Relaxed structures from a DFT study of Sn on In's site next to a vacancy of O in InGaZnO4 (P2/m)

They can include metastable forms and reference structures, such as a clean host or a free molecule. Learned potentials proposed many of the starting structures, and made any amorphous part.

A periodic cell (Ga24In23O95SnZn24, charge +1), relaxed in HSE06:
167
Lattice="-6.6269 -7.6318 8.5523 -6.6422 7.5823 -8.6074 -3.3892 -9.5682 -8.6349" pbc="T T T"
O -9.964 -1.942 -14.962
Ga -8.359 -2.917 -14.662
O -13.351 -5.807 -12.823
O -6.725 -5.752 -12.807
O -8.372 -2.911 -12.76
O -10 -0.082 -12.762
O -10.004 -5.766 -12.683
O -11.641 -2.916 -12.665
O -8.308 2.799 -12.664
In -11.682 -4.845 -11.678
In -8.367 -4.825 -11.649
In -10.012 -1.974 -11.614
In -6.688 -1.948 -11.64
In -8.331 0.893 -11.637
O -11.714 -6.766 -10.7
O -6.715 -3.871 -10.657
O -8.365 -6.732 -10.56
O -8.357 -1.02 -10.638
O -10.017 -3.883 -10.541
Zn -11.685 -6.751 -8.713
Zn -5.044 -6.706 -8.698
Zn -6.676 -3.86 -8.668
Zn -8.32 -1.009 -8.651
Ga -6.732 -9.574 -8.59
Ga -8.372 -6.733 -8.614
Ga -10.018 -3.891 -8.598
Ga -11.661 -1.026 -8.606
Ga -5.007 -1.005 -8.592
Ga -6.674 1.845 -8.582
Ga -8.323 4.686 -8.559
Zn -3.427 -9.585 -8.533
O -13.414 -7.738 -8.477
O -6.754 -7.694 -8.409
O -8.396 -4.853 -8.416
O -10.049 -2.001 -8.404
O -6.708 3.726 -8.379
O -9.971 -7.655 -8.32
O -11.621 -4.815 -8.318
O -4.961 -4.777 -8.279
O -6.603 -1.92 -8.273
O -8.282 0.936 -8.275
O -13.424 -9.638 -6.522
O -6.734 -9.601 -6.471
O -15.059 -6.794 -6.518
O -8.391 -6.752 -6.458
O -10.036 -3.91 -6.467
O -9.963 -9.554 -6.37
O -11.618 -6.716 -6.368
O -13.254 -3.859 -6.367
O -3.389 -3.836 -6.397
O -11.678 -1.042 -6.438
O -5.006 -1.027 -6.394
O -6.699 1.841 -6.419
O -8.35 4.701 -6.435
O -4.941 -6.676 -6.34
O -6.6 -3.823 -6.331
O -8.239 -0.969 -6.332
O -9.928 1.878 -6.296
O -4.933 4.801 -6.329
Ga -8.347 -10.519 -6.164
Ga -9.994 -7.672 -6.166
Ga -11.641 -4.831 -6.171
Zn -11.691 -10.527 -6.11
Zn -13.339 -7.698 -6.103
Zn -6.678 -7.654 -6.066
Ga -3.361 -7.644 -6.059
Zn -8.32 -4.815 -6.07
Ga -4.98 -4.782 -6.134
Zn -9.959 -1.969 -6.094
Ga -6.619 -1.938 -6.131
Ga -8.299 0.915 -6.128
Zn -5.054 -10.528 -6.017
Zn -3.297 -1.912 -5.972
Zn -4.987 0.921 -6.046
Zn -6.638 3.776 -6.032
O -8.342 -10.513 -4.223
O -9.993 -7.673 -4.222
O -11.636 -4.832 -4.226
O -4.982 -4.785 -4.187
O -13.298 -1.98 -4.225
O -6.62 -1.938 -4.186
O -8.32 0.908 -4.185
O -10.008 -13.344 -4.139
O -11.658 -10.502 -4.121
O -13.304 -7.676 -4.114
O -6.637 -7.645 -4.081
O -8.283 -4.8 -4.085
O -9.919 -1.966 -4.105
O -4.966 0.941 -4.054
O -3.135 -1.814 -3.954
O -11.694 0.862 -4.022
In -11.683 -12.416 -3.133
In -8.354 -12.417 -3.116
In -9.998 -9.57 -3.105
In -6.681 -9.56 -3.073
In -11.643 -6.731 -3.111
In -8.321 -6.714 -3.091
In -5.008 -6.689 -3.056
In -13.287 -3.896 -3.119
In -9.957 -3.879 -3.095
In -6.642 -3.842 -3.078
In -3.316 -3.822 -3.06
In -11.588 -1.069 -3.147
In -8.286 -0.997 -3.081
In -4.963 -0.965 -3.054
In -9.971 1.856 -3.077
In -6.647 1.875 -3.059
In -3.34 1.908 -3.066
O -11.706 -14.353 -2.142
O -6.716 -11.485 -2.088
O -8.351 -8.623 -2.088
O -10 -5.783 -2.093
O -3.363 -5.743 -2.055
O -11.652 -2.931 -2.116
O -4.985 -2.885 -2.079
O -6.657 -0.043 -2.066
O -8.382 -14.345 -2.024
O -10.007 -11.479 -2
O -11.645 -8.622 -1.983
O -13.288 -5.78 -1.976
O -6.654 -5.74 -1.955
O -8.3 -2.897 -1.964
O -9.979 -0.056 -2
O -5.018 -8.596 -1.937
O -1.66 -2.875 -1.908
O -3.314 -0.001 -1.91
Ga -8.385 -14.356 -0.071
Ga -10.003 -11.477 -0.056
Zn -6.686 -11.48 -0.101
Zn -8.321 -8.608 -0.098
Zn -9.979 -5.755 -0.108
Zn -3.347 -5.743 -0.074
Zn -11.633 -2.906 -0.119
Zn -4.983 -2.875 -0.085
Zn -6.649 -0.023 -0.08
Ga -6.667 -5.744 -0.017
Ga -8.326 -2.89 -0.022
Ga -9.998 -0.049 -0.048
O -9.979 -15.3 0.131
O -10.032 -9.607 0.145
O -11.612 -0.958 0.143
O -8.412 -12.476 0.154
O -11.69 -6.759 0.181
O -5.064 -6.726 0.205
O -6.706 -3.86 0.19
O -8.38 -1.005 0.169
O -1.721 -0.997 0.183
O -6.613 -9.54 0.297
O -8.265 -6.663 0.292
O -9.927 -3.815 0.276
O -3.287 -3.81 0.33
O -4.937 -0.94 0.314
O -8.351 -2.893 2.131
O -8.239 -8.559 2.223
O -6.689 -5.753 2.167
O -9.906 -5.699 2.243
O -4.912 -2.829 2.273
Ga -6.643 -9.553 2.425
Ga -8.294 -6.678 2.424
Ga -9.946 -3.818 2.434
Zn -8.328 -12.431 2.501
Zn -5.002 -6.691 2.542
Zn -6.639 -3.805 2.504
Ga -3.312 -3.816 2.477
O -8.312 -6.692 4.384
In -6.673 -5.665 5.46
Sn -8.182 -8.531 5.69

A periodic cell (Ga24In23O95SnZn24, charge +2, net moment 1 μB), relaxed in HSE06:
167
Lattice="-6.6269 -7.6318 8.5523 -6.6422 7.5823 -8.6074 -3.3892 -9.5682 -8.6349" pbc="T T T"
O -9.949 -1.957 -14.947
O -13.344 -5.805 -12.837
O -8.348 -2.937 -12.797
O -9.979 -0.08 -12.801
O -9.986 -5.782 -12.689
O -6.706 -5.806 -12.738
O -11.63 -2.939 -12.701
O -8.303 2.807 -12.651
In -11.674 -4.852 -11.712
In -8.366 -4.829 -11.653
In -10.003 -1.981 -11.683
In -6.699 -1.989 -11.675
In -8.349 0.893 -11.67
O -11.706 -6.754 -10.696
O -8.343 -1.023 -10.687
O -10.013 -3.878 -10.559
O -6.721 -3.883 -10.65
O -8.385 -6.721 -10.52
Ga -13.353 -9.615 -8.662
Zn -11.675 -6.736 -8.722
Zn -6.701 -3.867 -8.666
Zn -8.33 -1.004 -8.69
Ga -6.735 -9.602 -8.565
Ga -14.989 -6.754 -8.633
Ga -8.38 -6.73 -8.583
Zn -5.037 -6.712 -8.62
Ga -10.017 -3.875 -8.633
Ga -5.024 -1.001 -8.566
Ga -6.669 1.855 -8.572
Ga -8.331 4.696 -8.572
O -13.381 -7.736 -8.426
O -6.772 -7.706 -8.387
O -8.422 -4.849 -8.378
O -10.056 -2 -8.4
O -6.706 3.73 -8.413
O -9.978 -7.66 -8.279
O -11.61 -4.796 -8.284
O -4.988 -4.761 -8.255
O -6.62 -1.927 -8.291
O -8.271 0.938 -8.317
O -13.37 -9.626 -6.458
O -6.744 -9.622 -6.456
O -15.007 -6.771 -6.46
O -11.703 -1.016 -6.471
O -6.677 1.829 -6.455
O -8.394 -6.748 -6.403
O -10.039 -3.883 -6.371
O -3.396 -3.845 -6.423
O -8.254 -0.952 -6.351
O -5.051 -0.994 -6.442
O -9.921 1.878 -6.351
O -8.341 4.672 -6.439
O -9.966 -9.538 -6.29
O -11.599 -6.69 -6.324
O -4.954 -6.673 -6.331
O -13.233 -3.833 -6.297
O -6.644 -3.825 -6.282
O -4.895 4.742 -6.314
Ga -14.963 -10.562 -6.195
Ga -8.356 -10.541 -6.163
Ga -9.998 -7.663 -6.166
Ga -11.633 -4.814 -6.184
Zn -11.675 -10.56 -6.096
Zn -5.026 -10.536 -6.077
Zn -13.307 -7.692 -6.118
Zn -6.672 -7.678 -6.077
Ga -3.339 -7.652 -6.141
Ga -5 -4.781 -6.134
Zn -9.985 -1.923 -6.116
Ga -6.655 -1.934 -6.133
Ga -8.301 0.924 -6.144
Zn -8.351 -4.82 -6.024
Zn -3.342 -1.916 -6.021
Zn -5.007 0.913 -5.963
Zn -6.632 3.771 -6.037
O -8.348 -10.549 -4.221
O -5.006 -4.787 -4.198
O -6.66 -1.935 -4.191
O -8.296 0.935 -4.202
O -10.018 -13.401 -4.108
O -11.647 -10.541 -4.093
O -6.623 -7.68 -4.091
O -13.204 -7.634 -4.083
O -10.039 -7.61 -4.133
O -11.618 -4.896 -4.146
O -9.964 -1.868 -4.119
O -11.635 0.953 -4.098
O -8.417 -4.875 -3.958
O -3.305 -1.894 -4.04
O -4.941 0.952 -4.014
In -9.996 -3.736 -3.158
In -11.663 -12.455 -3.07
In -8.352 -12.446 -3.116
In -9.992 -9.616 -3.108
In -6.657 -9.604 -3.104
Sn -11.669 -6.745 -3.077
In -4.978 -6.707 -3.096
In -13.315 -3.847 -3.114
In -6.657 -3.837 -3.084
In -3.35 -3.829 -3.059
In -11.646 -0.959 -3.11
In -8.303 -0.956 -3.088
In -9.96 1.871 -3.091
In -8.233 -6.782 -3.045
In -4.991 -0.98 -3.037
In -1.683 -0.975 -2.959
In -6.641 1.882 -3.046
In -3.336 1.888 -2.915
O -11.692 -14.354 -2.053
O -6.701 -11.505 -2.097
O -8.351 -8.679 -2.124
O -3.358 -5.751 -2.065
O -11.656 -2.914 -2.133
O -5.02 -2.893 -2.059
O -6.669 -0.032 -2.058
O -8.34 -14.328 -1.968
O -9.997 -11.495 -1.969
O -11.652 -8.581 -1.999
O -5.008 -8.615 -1.957
O -13.242 -5.804 -2.004
O -6.603 -5.731 -2.019
O -8.323 -2.879 -2.003
O -9.966 -0.027 -1.969
O -1.677 -2.889 -1.914
O -3.343 -0.03 -1.873
Zn -6.68 -11.469 -0.122
Zn -8.334 -8.611 -0.112
O -8.328 -6.65 -0.14
Ga -6.702 -5.754 -0.064
Zn -3.357 -5.736 -0.077
Zn -11.626 -2.907 -0.126
Zn -5.007 -2.886 -0.071
Zn -13.265 -0.059 -0.067
Zn -6.652 -0.027 -0.078
Ga -10.005 -11.485 -0.021
Ga -5.037 -8.605 -0.016
Ga -8.338 -2.91 -0.045
O -10.048 -9.6 0.145
O -11.664 -6.738 0.092
Zn -9.984 -5.767 0.132
O -9.931 -3.855 0.125
O -8.388 -12.455 0.191
O -5.09 -6.719 0.18
O -6.732 -3.878 0.165
O -8.361 -1.03 0.191
O -1.722 -1.004 0.226
O -9.942 -15.263 0.278
O -6.637 -9.541 0.299
O -3.297 -3.798 0.321
O -11.548 -0.984 0.298
O -4.963 -0.948 0.352
O -6.79 -5.803 2.079
O -8.379 -2.938 2.127
O -8.267 -8.505 2.199
O -9.874 -5.725 2.233
O -4.943 -2.863 2.275
Ga -6.651 -9.525 2.44
Zn -8.319 -12.411 2.513
Zn -5.02 -6.663 2.515
Zn -6.661 -3.853 2.532
Ga -3.315 -3.819 2.46
Ga -8.298 -6.695 2.649
Ga -9.939 -3.833 2.557
O -6.678 -9.517 4.389
O -8.316 -6.686 4.502
In -6.624 -5.714 5.6
O -6.649 -7.649 6.552

A periodic cell (Ga24In23O95SnZn24, charge +3), relaxed in HSE06:
167
Lattice="-6.6269 -7.6318 8.5523 -6.6422 7.5823 -8.6074 -3.3892 -9.5682 -8.6349" pbc="T T T"
O -9.9 -1.984 -14.973
Ga -8.367 -2.946 -14.558
O -6.704 -5.746 -12.785
O -9.971 -0.09 -12.834
O -9.987 -5.739 -12.667
O -11.632 -2.903 -12.726
O -8.332 -2.929 -12.696
O -8.34 2.749 -12.667
In -11.656 -4.778 -11.678
In -10.001 -1.967 -11.701
In -8.351 -4.834 -11.592
In -8.36 0.867 -11.629
In -6.677 -1.962 -11.527
O -11.716 -6.733 -10.734
O -6.706 -3.897 -10.604
O -8.403 -1.03 -10.612
O -8.356 -6.739 -10.545
O -10.023 -3.827 -10.519
O -6.689 1.828 -10.498
Ga -14.983 -6.796 -8.705
Zn -11.679 -6.747 -8.733
Zn -5.032 -6.74 -8.681
Ga -6.721 -9.585 -8.612
O -13.375 -7.819 -8.644
Ga -8.386 -6.736 -8.595
Ga -10.038 -3.87 -8.584
Zn -6.69 -3.879 -8.623
Zn -8.353 -0.991 -8.645
Ga -6.677 1.863 -8.554
Ga -8.319 4.703 -8.586
Ga -5.015 -0.994 -8.541
O -6.764 -7.702 -8.395
O -8.437 -4.847 -8.397
O -6.678 3.751 -8.436
Ga -13.348 -9.618 -8.294
O -9.99 -7.66 -8.335
O -11.619 -4.816 -8.304
O -4.966 -4.803 -8.289
O -10.128 -1.948 -8.304
O -6.648 -1.91 -8.267
O -8.299 0.946 -8.233
O -14.974 -6.831 -6.558
O -6.737 -9.624 -6.482
O -8.418 -6.755 -6.462
O -8.325 4.706 -6.488
O -13.391 -9.643 -6.396
O -9.992 -9.56 -6.391
O -11.633 -6.716 -6.359
O -4.927 -6.708 -6.354
O -13.274 -3.874 -6.393
O -10.058 -3.873 -6.412
O -3.381 -3.89 -6.447
O -6.612 -3.845 -6.368
O -5.037 -1.009 -6.447
O -6.715 1.865 -6.392
O -8.266 -0.965 -6.256
O -4.915 4.814 -6.327
Ga -8.359 -10.519 -6.191
Ga -3.32 -7.679 -6.174
Ga -4.987 -4.815 -6.174
Ga -6.629 -1.957 -6.179
O -9.924 1.907 -6.217
Zn -5.015 -10.514 -6.105
Ga -10.009 -7.677 -6.145
Zn -6.686 -7.669 -6.12
Ga -11.655 -4.826 -6.148
Zn -8.339 -4.821 -6.062
Zn -9.985 -1.941 -6.101
Ga -8.309 0.93 -6.134
Zn -11.628 -10.565 -5.952
Zn -13.314 -7.657 -5.956
Zn -3.346 -1.951 -6.045
Zn -4.985 0.939 -6.046
Zn -6.628 3.804 -6.02
O -11.759 -1.071 -5.845
O -6.691 -13.256 -4.269
O -8.382 -10.507 -4.241
O -10.012 -7.681 -4.2
O -11.664 -4.818 -4.197
O -5.013 -4.805 -4.226
O -6.589 -1.992 -4.236
O -9.997 -13.387 -4.116
O -6.681 -7.637 -4.131
O -8.317 -4.781 -4.074
O -3.338 -1.938 -4.062
O -8.346 0.891 -4.125
O -4.967 0.943 -4.058
O -11.654 -10.52 -4.025
O -13.294 -7.704 -4.026
O -9.965 -1.801 -3.965
O -11.481 0.832 -3.967
Sn -11.845 -1.132 -3.543
In -6.707 -9.564 -3.179
In -5.014 -6.702 -3.185
In -8.154 -1.051 -3.208
In -9.925 2.049 -3.241
In -11.663 -12.458 -3.066
In -8.368 -12.386 -3.107
In -11.642 -6.728 -3.061
In -8.335 -6.713 -3.085
In -13.362 -3.951 -3.057
In -9.984 -3.861 -3.065
In -6.642 -3.887 -3.068
In -3.365 -3.86 -3.076
In -4.971 -0.984 -3.058
In -3.318 1.897 -3.068
In -9.996 -9.565 -3.042
In -1.756 -0.99 -3.002
In -6.618 1.898 -3.047
O -11.709 -2.792 -2.252
O -11.683 -14.398 -2.117
O -8.324 -14.339 -2.057
O -6.706 -11.437 -2.091
O -8.323 -8.627 -2.075
O -5.025 -8.592 -2.051
O -10.006 -5.762 -2.075
O -3.414 -5.785 -2.067
O -5.024 -2.91 -2.064
O -6.673 -0.048 -2.094
O -9.994 -11.487 -1.973
O -6.633 -5.785 -1.955
O -8.305 -2.875 -2.01
O -11.638 -8.614 -1.926
O -1.721 -2.91 -1.916
O -3.338 -0.001 -1.926
Ga -5.021 -8.592 -0.215
Zn -11.622 -2.863 -0.192
Zn -13.224 -0.086 -0.205
Zn -6.677 -11.475 -0.105
Zn -8.325 -8.604 -0.09
Zn -9.978 -5.744 -0.08
Zn -3.354 -5.741 -0.108
Ga -8.341 -2.883 -0.052
Zn -5.006 -2.88 -0.08
Zn -6.651 -0.019 -0.092
Ga -9.992 -11.506 -0.029
Ga -6.674 -5.756 -0.02
O -8.416 -0.979 0.001
O -11.495 -0.938 0.033
O -8.381 -12.5 0.128
O -9.936 -15.314 0.185
O -10.029 -9.62 0.162
O -11.695 -6.733 0.205
O -6.737 -3.876 0.173
O -9.944 -3.791 0.22
O -1.691 -0.975 0.151
O -5.056 -6.79 0.291
O -8.264 -6.665 0.303
O -3.291 -3.822 0.336
O -4.944 -0.934 0.297
O -6.533 -9.485 0.369
O -8.358 -2.857 2.098
O -8.278 -8.566 2.212
O -6.676 -5.762 2.185
O -9.89 -5.676 2.247
O -4.941 -2.827 2.238
Ga -6.708 -9.583 2.381
Ga -8.29 -6.681 2.448
Ga -3.31 -3.77 2.413
Zn -8.328 -12.47 2.501
Zn -4.982 -6.68 2.498
Ga -9.939 -3.803 2.462
Zn -6.654 -3.813 2.527
O -6.847 -9.674 4.372
O -8.282 -6.716 4.395
In -6.628 -5.732 5.517
O -6.564 -7.767 6.351

A periodic cell (Ga24In23O95SnZn24, charge +2, net moment 1 μB), relaxed in HSE06:
167
Lattice="-6.6269 -7.6318 8.5523 -6.6422 7.5823 -8.6074 -3.3892 -9.5682 -8.6349" pbc="T T T"
O -9.905 -1.979 -14.988
Ga -8.383 -2.939 -14.516
O -6.723 -5.748 -12.794
O -9.985 -0.097 -12.804
O -9.99 -5.759 -12.687
O -11.629 -2.898 -12.698
O -8.36 -2.924 -12.671
O -8.315 2.789 -12.678
In -11.671 -4.814 -11.71
In -8.364 -4.846 -11.596
In -10.027 -1.962 -11.604
In -8.347 0.885 -11.649
In -6.682 -1.958 -11.536
O -11.733 -6.763 -10.741
O -8.371 -6.753 -10.552
O -6.715 -3.897 -10.613
O -8.379 -1.01 -10.621
O -10.035 -3.884 -10.534
Ga -14.996 -6.79 -8.696
Zn -11.684 -6.75 -8.745
Zn -5.04 -6.732 -8.683
Ga -6.726 -9.589 -8.628
O -13.388 -7.799 -8.584
Ga -8.382 -6.75 -8.602
Ga -10.036 -3.893 -8.596
Zn -6.688 -3.882 -8.63
Zn -8.346 -1.003 -8.648
Ga -5.014 -0.997 -8.55
Ga -6.679 1.861 -8.581
O -6.762 -7.71 -8.412
O -8.426 -4.867 -8.407
O -10.066 -2.003 -8.404
O -6.702 3.746 -8.4
Ga -13.37 -9.623 -8.34
O -9.992 -7.663 -8.333
O -11.637 -4.822 -8.301
O -4.967 -4.8 -8.289
O -6.632 -1.92 -8.276
O -8.292 0.943 -8.259
O -6.744 -9.616 -6.476
O -14.988 -6.812 -6.518
O -8.408 -6.768 -6.463
O -11.683 -1.025 -6.467
O -8.339 4.71 -6.456
O -13.425 -9.655 -6.425
O -9.99 -9.562 -6.381
O -11.631 -6.718 -6.364
O -10.051 -3.894 -6.44
O -3.387 -3.887 -6.443
O -6.608 -3.841 -6.36
O -5.036 -1.011 -6.442
O -6.707 1.854 -6.412
O -4.943 -6.702 -6.34
O -13.254 -3.836 -6.326
O -8.264 -0.97 -6.294
O -9.923 1.908 -6.28
O -4.922 4.83 -6.344
Ga -8.356 -10.517 -6.181
Ga -10.009 -7.679 -6.155
Ga -11.652 -4.826 -6.161
Ga -4.989 -4.814 -6.151
Ga -6.634 -1.952 -6.173
Ga -8.309 0.926 -6.165
Zn -5.033 -10.514 -6.077
Zn -6.682 -7.674 -6.089
Ga -3.331 -7.663 -6.14
Zn -8.335 -4.826 -6.081
Zn -9.99 -1.954 -6.107
Zn -3.329 -1.945 -6.062
Zn -11.645 -10.558 -5.985
Zn -13.317 -7.663 -5.986
Zn -4.989 0.934 -6.047
Zn -6.643 3.791 -6.04
O -6.711 -13.321 -4.263
O -8.369 -10.514 -4.235
O -10.014 -7.681 -4.212
O -11.649 -4.835 -4.208
O -5.007 -4.809 -4.208
O -6.624 -1.974 -4.228
O -13.205 -1.921 -4.203
O -8.344 0.895 -4.178
O -10.009 -13.369 -4.122
O -6.659 -7.649 -4.102
O -8.308 -4.792 -4.096
O -10.02 -1.88 -4.059
O -3.314 -1.928 -4.072
O -11.58 0.827 -4.059
O -4.972 0.936 -4.06
O -11.667 -10.516 -4.046
O -13.29 -7.703 -4.046
In -8.236 -1.039 -3.206
In -9.961 1.964 -3.22
In -11.676 -12.448 -3.079
In -8.368 -12.404 -3.117
In -9.997 -9.572 -3.072
In -6.688 -9.562 -3.113
In -11.643 -6.732 -3.063
In -8.332 -6.718 -3.102
In -5.014 -6.708 -3.104
In -13.315 -3.907 -3.118
In -9.978 -3.883 -3.102
In -6.648 -3.871 -3.083
In -3.349 -3.844 -3.08
Sn -11.685 -1.038 -3.083
In -4.978 -0.983 -3.065
In -1.706 -0.968 -3.064
In -6.639 1.879 -3.066
In -3.33 1.893 -3.061
O -11.7 -14.378 -2.121
O -6.711 -11.477 -2.111
O -8.348 -8.626 -2.094
O -9.997 -5.773 -2.082
O -3.381 -5.757 -2.076
O -11.672 -2.896 -2.138
O -5.019 -2.902 -2.076
O -6.697 -0.058 -2.104
O -8.347 -14.357 -2.045
O -9.997 -11.486 -1.975
O -13.307 -5.778 -1.969
O -6.666 -5.758 -1.968
O -8.33 -2.877 -2.011
O -1.668 -2.873 -1.956
O -11.634 -8.623 -1.937
O -5.034 -8.592 -1.948
O -3.328 -0.016 -1.941
Zn -6.684 -11.475 -0.13
Zn -8.326 -8.614 -0.114
Zn -9.974 -5.757 -0.092
Zn -3.353 -5.728 -0.105
Zn -11.622 -2.891 -0.105
Ga -8.344 -2.882 -0.056
Zn -5.004 -2.872 -0.088
O -11.508 -0.938 -0.07
Zn -13.258 -0.06 -0.11
Zn -6.656 -0.02 -0.109
Ga -9.996 -11.503 -0.031
Ga -5.033 -8.6 -0.014
Ga -6.682 -5.743 -0.032
Ga -1.675 -2.867 -0.003
O -8.382 -12.496 0.145
O -8.412 -0.983 0.052
O -9.95 -15.281 0.234
O -10.028 -9.616 0.177
O -11.696 -6.738 0.182
O -5.067 -6.712 0.202
O -6.739 -3.859 0.162
O -1.711 -0.984 0.187
O -6.624 -9.542 0.298
O -8.267 -6.68 0.305
O -9.927 -3.812 0.269
O -3.28 -3.795 0.307
O -4.95 -0.928 0.292
O -8.355 -2.861 2.116
O -6.691 -5.745 2.166
O -4.934 -2.826 2.235
O -8.239 -8.569 2.278
O -9.897 -5.69 2.25
Ga -6.634 -9.539 2.407
Ga -8.288 -6.68 2.439
Ga -3.31 -3.78 2.418
Zn -8.316 -12.443 2.488
Zn -4.993 -6.673 2.491
Ga -9.937 -3.811 2.451
Zn -6.651 -3.807 2.519
O -8.298 -6.692 4.39
In -6.652 -5.716 5.495
O -6.642 -7.679 6.466

A periodic cell (Ga24In23O95SnZn24, charge +1), relaxed in HSE06:
167
Lattice="-6.6269 -7.6318 8.5523 -6.6422 7.5823 -8.6074 -3.3892 -9.5682 -8.6349" pbc="T T T"
O -9.95 -1.951 -14.936
O -13.342 -5.801 -12.827
O -6.707 -5.793 -12.759
O -8.331 -2.913 -12.791
O -9.969 -0.067 -12.79
O -9.987 -5.774 -12.686
O -11.632 -2.928 -12.69
O -8.315 2.813 -12.658
In -11.671 -4.842 -11.696
In -8.358 -4.818 -11.661
In -9.991 -1.97 -11.683
In -8.312 0.906 -11.659
O -11.7 -6.752 -10.693
O -6.712 -3.872 -10.66
O -8.334 -1.013 -10.684
O -10.003 -3.869 -10.56
O -8.367 -6.724 -10.542
Ga -13.352 -9.606 -8.661
Zn -11.67 -6.737 -8.703
Zn -6.696 -3.871 -8.678
Zn -8.332 -1.004 -8.69
Ga -6.725 -9.601 -8.595
Ga -14.983 -6.765 -8.644
Ga -8.368 -6.737 -8.603
Zn -5.027 -6.719 -8.649
Ga -10.017 -3.872 -8.622
Ga -5.03 -1.025 -8.557
Ga -6.692 1.866 -8.56
O -13.381 -7.735 -8.46
O -6.756 -7.711 -8.402
O -8.413 -4.854 -8.399
O -10.055 -1.989 -8.415
O -6.714 3.746 -8.379
O -9.963 -7.668 -8.308
O -11.614 -4.791 -8.313
O -4.989 -4.775 -8.272
O -6.636 -1.938 -8.274
O -8.286 0.931 -8.291
O -6.743 -9.621 -6.464
O -11.701 -1.021 -6.474
O -13.365 -9.596 -6.449
O -9.961 -9.569 -6.365
O -14.982 -6.787 -6.446
O -8.385 -6.752 -6.435
O -11.589 -6.687 -6.381
O -10.039 -3.881 -6.437
O -3.406 -3.87 -6.416
O -13.256 -3.828 -6.362
O -5.058 -1.009 -6.433
O -6.694 1.839 -6.441
O -8.351 4.688 -6.428
O -4.946 -6.679 -6.329
O -6.635 -3.833 -6.294
O -8.261 -0.957 -6.332
O -9.923 1.886 -6.34
O -4.901 4.764 -6.31
Ga -14.957 -10.542 -6.186
Ga -8.348 -10.541 -6.168
Ga -9.992 -7.682 -6.179
Ga -11.643 -4.807 -6.181
Zn -11.678 -10.559 -6.104
Zn -5.027 -10.525 -6.068
Zn -6.666 -7.679 -6.092
Ga -3.326 -7.648 -6.128
Zn -8.351 -4.819 -6.062
Ga -5.006 -4.795 -6.125
Zn -9.988 -1.933 -6.101
Ga -6.662 -1.944 -6.127
Ga -8.307 0.921 -6.133
Zn -13.273 -7.672 -6.024
Zn -3.345 -1.934 -6.029
Zn -5.014 0.912 -5.987
Zn -6.638 3.785 -6.036
O -8.343 -10.542 -4.223
O -10.005 -7.691 -4.222
O -11.661 -4.82 -4.221
O -5.027 -4.803 -4.183
O -13.312 -1.943 -4.224
O -6.668 -1.95 -4.185
O -8.302 0.927 -4.192
O -10.011 -13.386 -4.111
O -11.642 -10.544 -4.109
O -6.626 -7.677 -4.102
O -9.969 -1.904 -4.109
O -11.618 0.937 -4.091
O -13.111 -7.574 -4.006
O -8.401 -4.848 -4.019
O -3.322 -1.909 -4.045
O -4.959 0.941 -4.027
In -11.665 -12.45 -3.082
In -8.35 -12.442 -3.109
In -13.292 -9.582 -3.113
In -9.994 -9.607 -3.117
In -6.664 -9.59 -3.092
In -8.295 -6.78 -3.145
In -4.994 -6.708 -3.078
In -13.317 -3.852 -3.119
In -6.678 -3.855 -3.074
In -10.023 -3.793 -3.145
In -3.354 -3.835 -3.057
In -11.643 -0.976 -3.103
In -8.314 -0.977 -3.086
In -9.958 1.87 -3.075
In -5 -0.987 -3.04
In -1.684 -0.968 -3.012
In -6.641 1.88 -3.043
In -3.329 1.884 -2.977
Sn -11.531 -6.659 -2.915
O -11.691 -14.363 -2.083
O -6.707 -11.493 -2.091
O -8.359 -8.641 -2.113
O -3.364 -5.753 -2.063
O -11.666 -2.913 -2.112
O -5.032 -2.908 -2.062
O -6.676 -0.045 -2.058
O -8.352 -14.333 -1.981
O -9.995 -11.491 -1.973
O -11.636 -8.635 -1.96
O -5.007 -8.608 -1.962
O -13.289 -5.762 -1.963
O -6.687 -5.767 -1.997
O -8.342 -2.905 -1.994
O -9.967 -0.039 -1.97
O -1.683 -2.875 -1.923
O -3.334 -0.026 -1.904
Zn -6.686 -11.465 -0.106
Zn -8.34 -8.617 -0.116
Zn -3.356 -5.734 -0.077
Zn -11.631 -2.898 -0.115
Zn -5.003 -2.893 -0.075
Zn -6.646 -0.041 -0.071
Ga -10.008 -11.498 -0.027
Ga -5.033 -8.601 -0.019
Zn -10.014 -5.777 0.049
Ga -6.705 -5.759 -0.045
Ga -8.345 -2.916 -0.041
Ga -1.69 -2.875 0.024
O -11.697 -6.757 0.13
O -8.319 -6.669 0.147
O -8.397 -12.47 0.184
O -10.042 -9.617 0.176
O -5.087 -6.716 0.171
O -9.94 -3.86 0.162
O -6.732 -3.881 0.161
O -8.372 -1.036 0.184
O -1.714 -0.995 0.222
O -9.937 -15.263 0.282
O -6.634 -9.525 0.279
O -3.289 -3.798 0.317
O -11.549 -0.969 0.303
O -4.939 -0.957 0.32
O -6.742 -5.78 2.116
O -8.377 -2.937 2.12
O -8.267 -8.541 2.226
O -9.909 -5.716 2.228
O -4.936 -2.858 2.269
Ga -6.654 -9.529 2.437
Zn -8.321 -12.422 2.509
Ga -8.303 -6.691 2.527
Zn -5.009 -6.669 2.528
Ga -9.948 -3.836 2.523
Zn -6.657 -3.84 2.535
Ga -3.312 -3.814 2.472
O -8.317 -6.685 4.43
In -6.633 -5.722 5.55
O -6.66 -7.645 6.532
Zn -6.621 -7.634 8.522
